Relaxed structures: amorphous Al60Si28B12 oxide

A learned potential made each cell by melting and quenching, and DFT then relaxed it at 0 K.

A cell of the glass, with its volume free (Al23B5O64Si11), relaxed in r2SCAN+rVV10:
103
Lattice="10.5163 0 0 0 10.5163 0 0 0 10.5163" pbc="T T T"
Al 2.141 7.48 0.435
O 7.396 3.923 0.509
O 0.375 7.489 0.581
O 9.131 9.979 0.72
O 3.15 0.737 0.785
Si 8.366 5.144 0.933
Si 0.546 3.978 1.197
Al 4.005 5.029 1.192
Al 4.549 1.853 1.352
Si 6.314 7.119 1.535
O 0.812 2.478 1.69
O 3.967 3.406 1.814
O 9.626 4.523 1.756
O 1.717 4.979 1.882
O 7.572 6.204 1.936
O 6.689 8.703 1.893
Al 1.679 1.077 2.01
O 2.387 7.987 2.1
Al 8.341 9.435 2.122
O 4.924 6.472 2.162
Al 0.5 8.228 2.218
O 1.085 9.985 2.292
O 5.47 1.042 2.669
O 9.409 8.423 2.984
O 7.768 0.207 3.138
O 6.548 4.087 3.216
Al 2.64 9.483 3.241
Al 5.93 9.834 3.238
O 2.776 0.877 3.448
Si 1.572 5.534 3.428
O 0.497 6.778 3.402
O 4.356 8.963 3.357
Al 6.004 2.524 3.665
Al 4.221 7.168 3.793
O 3.013 5.939 3.939
B 8.356 0.946 4.142
O 0.901 4.366 4.31
Al 9.603 7.336 4.43
O 6.73 8.823 4.449
Al 6.899 5.164 4.481
O 7.518 1.976 4.608
O 4.603 2.58 4.643
O 9.572 0.713 4.659
O 7.929 6.67 4.669
O 5.626 6.52 4.789
O 1.936 8.985 4.775
Si 3.341 1.606 4.865
B 6.803 7.598 5.037
O 9.072 3.786 5.21
O 2.198 2.454 5.598
Si 10.456 4.491 5.601
B 8.011 2.983 5.725
O 9.951 8.541 5.746
O 3.844 0.375 5.825
O 10.26 6.12 5.753
O 3.685 7.745 5.772
O 6.846 3.935 5.865
B 2.481 8.408 5.851
Al 9.943 10.282 6.046
O 6.617 7.715 6.502
Al 5.004 6.991 6.687
O 8.341 2.207 6.862
O 8.357 10.143 6.922
O 0.622 4.101 7.011
Al 0.003 7.322 7.023
Al 2.502 3.264 7.12
O 1.711 8.33 7.063
Al 5.672 3.76 7.188
O 0.629 0.343 7.363
Al 4.431 0.951 7.358
O 4.236 2.717 7.372
O 5.022 5.375 7.36
Al 7.787 8.536 7.494
O 6.121 0.783 7.604
Si 7.693 0.98 7.686
O 8.986 7.398 7.937
O 2.72 4.762 8.175
B 0.873 1.329 8.426
O 1.692 2.326 8.359
O 4.579 7.5 8.449
Al 1.457 9.499 8.376
O 3.293 0.12 8.535
O 6.678 3.421 8.541
O 0.642 6.528 8.55
Al 1.021 4.82 8.624
Al 4.068 5.641 8.939
O 6.874 8.961 8.884
O 8.453 0.835 9.119
O 10.278 9.106 9.086
Si 5.597 8.277 9.497
Al 9.855 7.235 9.588
O 0.462 0.868 9.687
Si 9.608 10.456 9.812
O 2.277 8.995 9.947
Si 6.195 3.451 10.054
O 0.608 4.179 10.141
Si 3.437 10.166 10.092
O 4.988 4.622 10.161
O 8.777 6.049 10.209
O 4.804 9.397 10.399
O 5.574 2.03 10.498
O 3.19 6.184 10.484
O 6.056 7.084 10.472

A cell of the glass, with its volume free (Al24B4O64Si11), relaxed in r2SCAN+rVV10:
103
Lattice="10.6056 0 0 0 10.6056 0 0 0 10.6056" pbc="T T T"
Si 9.406 5.019 0.14
Al 5.457 7.963 0.096
O 4.749 9.629 0.191
O 4.27 1.547 0.332
O 3.467 7.514 0.326
O 7.017 0.525 0.381
O 0.025 4.01 0.499
Si 3.001 5.896 0.596
B 1.436 3.432 0.737
Si 5.347 0.446 0.829
O 8.209 5.277 1.119
Al 8.713 1.154 1.237
O 2.31 4.382 1.348
O 5.901 6.783 1.316
Al 6.955 4.085 1.351
O 9.562 10.11 1.4
O 1.274 2.252 1.534
O 7.814 2.641 1.727
O 3.641 5.955 2.218
O 5.433 0.475 2.401
Si 5.24 6.086 2.553
O 10.465 7.804 2.61
O 5.806 4.514 2.681
Al 9.208 8.98 2.729
B 1.619 2.125 2.793
O 9.387 1.484 3.029
O 7.525 8.805 2.96
Al 2.531 4.772 3.243
O 1.607 0.847 3.387
O 2.376 8.497 3.369
Al 8.1 2.563 3.475
O 1.359 5.943 3.623
Si 1.087 7.517 3.623
O 1.955 3.098 3.689
Al 10.537 0.691 4.026
O 5.485 6.924 3.957
Al 5.369 0.798 4.085
O 8.483 4.087 4.107
O 6.536 2.166 4.152
Al 6.378 8.504 4.156
Al 5.239 3.506 4.279
O 9.682 9.832 4.309
O 4.113 2.007 4.422
O 3.88 4.764 4.478
O 5.047 9.648 4.468
Al 3.366 9.015 4.703
Al 2.437 1.603 4.908
O 0.681 7.93 5.161
O 8.24 6.354 5.334
O 0.431 1.586 5.432
O 6.141 4.62 5.372
Si 7.821 4.777 5.378
Al 4.708 6.07 5.472
O 3.518 7.557 5.706
O 7.314 8.702 5.704
O 2.75 10.373 5.71
Al 8.78 9.718 5.804
O 8.141 0.662 6.218
B 0.169 7.674 6.378
O 5.48 1.26 6.544
O 2.443 2.232 6.617
O 6.09 6.815 6.605
Si 7.803 7.334 6.552
O 9.499 8.278 6.638
O 8.343 4.252 6.772
Si 0.821 1.749 6.999
Si 6.93 0.966 7.289
O 0.92 7.018 7.302
Al 2.688 7.178 7.25
Al 4.075 1.881 7.402
O 3.958 5.862 7.352
Al 2.432 10.165 7.475
O 0.84 0.26 7.65
O 0.013 2.765 7.877
Si 5.413 6.332 8.009
O 8.012 6.961 8.118
O 6.793 10.25 8.208
O 7.236 2.21 8.262
Al 7.672 3.855 8.265
O 2.756 8.643 8.324
O 3.385 0.666 8.462
O 6.122 4.916 8.535
O 4.282 3.107 8.552
O 5.248 7.448 9.058
O 9.256 9.443 9.427
O 8.959 4.11 9.457
Al 8.607 7.775 9.517
Al 10.441 2.804 9.595
Si 5.015 4.055 9.563
Al 7.538 10.017 9.724
Al 2.806 1.374 10.029
O 1.707 2.833 10
O 4.008 5.131 10.178
Al 2.697 8.926 10.184
O 9.845 6.609 10.257
O 9.806 1.34 10.384
B 0.606 7.075 10.396
O 0.87 8.388 10.413
O 7.22 8.4 10.389
O 1.822 10.529 10.43
O 1.51 6.096 10.457
Al 10.58 10.157 10.473
O 6.1 3.566 10.588

A cell of the glass, with its volume free (Al23B5O62Si10), relaxed in r2SCAN+rVV10:
100
Lattice="10.5456 0 0 0 10.5456 0 0 0 10.5456" pbc="T T T"
O 4.75 2.197 0.229
Al 0.185 1.751 0.336
Al 2.121 4.23 0.346
B 9.323 7.682 0.329
Al 10.48 9.644 0.397
Si 2.946 9.934 0.37
Al 9.6 4.874 0.608
O 1.57 9.189 0.552
O 9.541 2.928 0.754
O 0.728 5.07 0.781
O 8.865 6.521 0.796
O 6.465 7.784 0.924
O 4.201 9.159 0.859
Si 7.887 2.942 1.033
O 2.891 0.878 1.089
O 9.071 8.797 1.125
Al 6.976 6.077 1.421
O 7.954 4.479 1.614
O 10.387 0.52 1.683
O 3.092 3.58 1.707
Al 5.599 9.002 1.834
O 7.271 1.814 1.943
Al 4.133 2.063 2.005
O 5.339 5.771 2.239
O 3.116 6.188 2.541
B 4.333 6.718 2.521
O 5.063 0.462 2.721
O 7.044 9.578 2.731
Al 4 4.615 2.806
Al 8.404 8.483 2.76
O 4.698 7.953 3.047
Al 6.909 0.701 3.21
O 5.11 3.196 3.188
O 7.678 6.908 3.18
Si 10.077 0.215 3.368
B 3.992 0.271 3.636
O 9.747 9.206 3.555
O 3.259 1.413 3.748
O 8.671 0.964 3.956
O 0.687 0.72 4.295
O 3.712 9.712 4.327
B 4.297 8.371 4.433
B 7.443 6.594 4.519
O 4.11 4.97 4.65
Al 5.577 3.756 4.819
O 6.852 5.317 4.793
O 9.778 4.444 4.922
Al 1.991 1.538 5.017
O 6.506 0.45 5.142
O 3.42 7.514 5.137
O 5.582 8.427 5.134
O 1.609 3.184 5.231
O 7.259 2.908 5.288
O 1.554 5.735 5.364
Al 8.177 4.378 5.516
Si 3.136 5.994 5.483
O 7.982 7.327 5.51
Al 8.071 1.367 5.6
Si 0.678 4.389 5.639
Si 5.866 9.713 5.984
O 4.699 3.03 6.221
O 2.653 1.001 6.574
O 4.573 10.191 6.876
O 9.055 1.123 7.027
Al 4.374 1.504 7.05
O 3.507 5.587 7.117
O 7.015 9.476 7.135
O 8.226 4.709 7.232
Al 8.248 7.816 7.187
O 0.354 4.32 7.279
O 9.775 6.747 7.479
O 1.559 8.969 7.489
Al 2.798 10.054 7.555
O 9.492 9.141 7.689
Al 4.179 4.035 7.755
Si 9.683 5.17 7.894
O 5.937 1.209 8.22
Al 0.417 7.916 8.22
Si 9.321 0.113 8.281
O 5.81 4.103 8.37
O 7.172 6.99 8.35
O 3.783 2.454 8.458
Si 6.588 10.277 8.607
Si 3.055 6.239 8.739
O 1.549 6.657 8.709
Al 7.206 5.165 8.828
O 4.255 7.18 9.129
O 8.014 0.102 9.25
O 3.059 0.029 9.312
Al 5.787 2.622 9.412
O 9.13 4.93 9.394
O 5.813 9.225 9.426
O 3.163 4.76 9.464
O 10.399 0.437 9.581
Al 5.929 7.437 9.724
O 10.146 8.086 9.868
Al 3.164 1.745 9.984
O 7.335 2.926 10.076
O 1.592 2.594 10.242
O 6.425 5.696 10.301

A cell of the glass, with its volume free (Al22B4O61Si11), relaxed in r2SCAN+rVV10:
98
Lattice="10.4608 0 0 0 10.4608 0 0 0 10.4608" pbc="T T T"
Al 1.496 2.198 0.25
O 6.18 4.034 0.32
O 3.702 5.169 0.398
O 1.362 3.865 0.706
O 6.096 6.594 0.739
Al 8.856 9.167 0.71
Al 4.41 0.084 0.86
O 8.204 0.522 0.874
O 2.697 10.02 0.927
O 5.473 9.222 1.069
Si 2.686 4.495 1.343
O 10.013 5.929 1.257
O 0.004 9.475 1.357
O 8.137 2.83 1.486
Si 6.25 7.936 1.534
B 8.413 1.56 1.755
O 7.938 8.119 1.839
Si 1.365 10.162 1.812
O 1.161 1.397 1.882
Al 7.014 4.112 1.911
O 4.528 1.071 2.275
O 3.39 3.42 2.335
O 2.022 5.546 2.519
Si 0.329 5.392 2.629
O 7.439 5.529 2.872
O 9.07 1.285 2.997
Si 4.494 2.448 2.995
Al 8.588 6.866 3.011
Al 0.181 2.197 3.139
O 5.944 3.295 3.131
O 0.009 3.895 3.102
O 5.677 7.82 3.09
O 1.548 9.775 3.419
O 10.204 6.505 3.632
O 6.752 0.019 3.964
Al 3.08 5.83 4.044
Al 5.53 9.302 4.12
O 4.779 5.447 4.176
O 2.862 7.515 4.18
Al 6.227 6.619 4.353
Si 2.61 9.042 4.432
Al 8.263 0.571 4.484
O 7.873 7.492 4.495
O 3.936 9.944 4.513
O 4.219 2.436 4.598
O 0.563 1.632 4.76
Al 5.544 3.921 4.871
O 9.344 9.742 5.113
O 2.424 4.691 5.152
O 6.684 5.277 5.528
O 5.59 8.079 5.509
Al 0.453 10.442 5.533
O 8.529 1.9 5.725
O 1.688 9.192 5.829
Al 8.746 8.034 5.911
Al 4.765 1.431 6.021
O 6.025 2.739 6.136
Al 10.226 2.445 6.169
O 0.155 4.204 6.36
O 5.778 0.067 6.511
B 7.636 5.339 6.479
Si 1.705 4.858 6.554
O 8.679 6.203 6.641
O 1.543 6.396 6.935
Si 5.919 8.962 6.85
O 0.433 0.935 7.076
Al 7.491 2.533 7.102
O 7.502 8.6 7.145
O 3.526 1.695 7.18
Al 1.218 8.057 7.201
O 9.955 8.363 7.219
O 7.776 4.292 7.378
Al 9.497 4.722 7.723
O 2.283 3.949 7.768
O 9.496 2.718 7.922
O 4.936 8.644 8.072
Si 3.341 2.815 8.315
Si 10.047 1.246 8.462
Al 8.709 8.779 8.514
O 8.889 0.14 8.55
O 5.372 6.356 8.638
O 7.106 1.957 8.722
O 4.742 3.568 8.668
O 1.876 8.597 8.67
B 4.693 7.509 8.804
O 10.097 5.444 9.121
B 2.365 7.759 9.611
O 2.901 2.135 9.726
Al 5.803 2.682 9.699
Al 7.22 0.451 9.758
O 3.709 7.578 9.777
O 7.517 9.167 9.832
O 0.268 1.396 9.856
O 9.523 7.88 9.916
Al 5.242 5.477 10.167
Si 10.425 6.538 10.235
O 5.529 1.016 10.259
O 1.521 6.955 10.373

A cell of the glass, with its volume free (Al23B5O62Si10), relaxed in r2SCAN+rVV10:
100
Lattice="10.9057 0 0 0 10.9057 0 0 0 10.9057" pbc="T T T"
O 1.844 6.186 0.025
Al 0.239 7.006 0.055
O 8.29 8.415 0.057
B 4.285 9.438 0.068
O 9.733 5.934 0.268
O 3.444 8.367 0.386
O 1.896 10.542 0.43
Si 0.61 0.655 0.559
Al 6.54 3.075 0.806
Al 8.296 6.796 0.846
O 5.309 9.809 0.812
O 5.654 1.611 0.87
Al 8.88 9.876 0.936
O 2.829 3.279 0.96
Al 10.091 4.364 1.003
Al 3.986 4.566 1.092
O 7.615 0.066 1.237
O 0.616 8.208 1.212
O 8.249 3.59 1.259
B 1.92 5.731 1.359
Al 2.089 9.016 1.392
Si 6.061 0.211 1.536
O 0.573 1.582 1.818
O 5.529 4.153 1.853
O 0.729 5.249 1.907
O 3.08 5.757 2.026
Al 1.988 2.564 2.256
O 8.602 6.869 2.525
O 9.347 9.395 2.512
B 8.473 3.694 2.67
O 9.822 3.999 2.811
O 2.882 9.532 2.837
O 5.449 0.15 3.028
O 2.893 1.509 3.294
Al 3.797 0.059 3.448
Si 8.728 8.231 3.428
O 7.536 3.613 3.581
Al 6.03 4.517 3.6
Al 0.34 4.733 3.625
O 6.116 6.209 3.658
O 1.538 3.475 3.76
O 7.23 8.554 3.998
Si 6.055 7.544 4.529
O 4.584 8.148 4.524
Al 3.029 8.803 4.496
O 9.725 8.027 4.703
Al 2.13 2.147 4.821
O 0.222 5.846 4.893
O 1.566 8.099 4.934
O 5.163 4.033 5.028
O 3.231 10.487 5.093
O 0.688 1.189 5.245
Si 0.182 7.404 5.283
O 3.772 1.978 5.719
O 9.895 3.217 6.022
O 6.413 7.262 6.119
Si 4.83 3.178 6.308
O 8.149 5.254 6.311
Si 0.07 2.077 6.431
Al 3.774 0.397 6.549
O 1.514 2.989 6.596
O 0.06 7.696 6.941
Si 9.171 4.219 7.107
Si 7.118 6.232 7.098
O 5.93 2.397 7.151
O 4.7 10.081 7.181
O 3.812 3.824 7.45
O 10.634 1.386 7.827
Si 2.553 2.916 7.852
O 10.214 5.193 7.859
O 6.098 5.435 8.029
O 2.925 1.253 8.079
Al 9.847 6.842 8.105
O 8.392 3.371 8.189
O 8.074 7.136 8.204
Al 1.154 8.292 8.292
O 8.978 10.085 8.508
Al 6.968 2.512 8.557
Al 5.054 9.307 8.595
O 2.678 7.653 8.653
O 1.095 10.05 8.683
B 7.722 10.544 8.782
Al 10.412 0.024 8.861
O 7.36 0.9 9.016
O 6.779 9.519 8.953
O 1.824 3.53 9.144
O 10.797 7.623 9.369
Al 2.402 0.129 9.473
O 5.215 7.769 9.458
Al 5.946 5.201 9.727
Al 7.095 7.878 9.665
O 3.956 10.174 9.794
B 0.997 2.927 10.026
O 6.367 3.499 9.996
Al 3.505 6.979 10.032
O 1.185 1.481 10.101
O 4.348 5.431 10.456
O 7.031 6.282 10.633
O 0.008 3.425 10.735
O 10.176 10.846 10.839
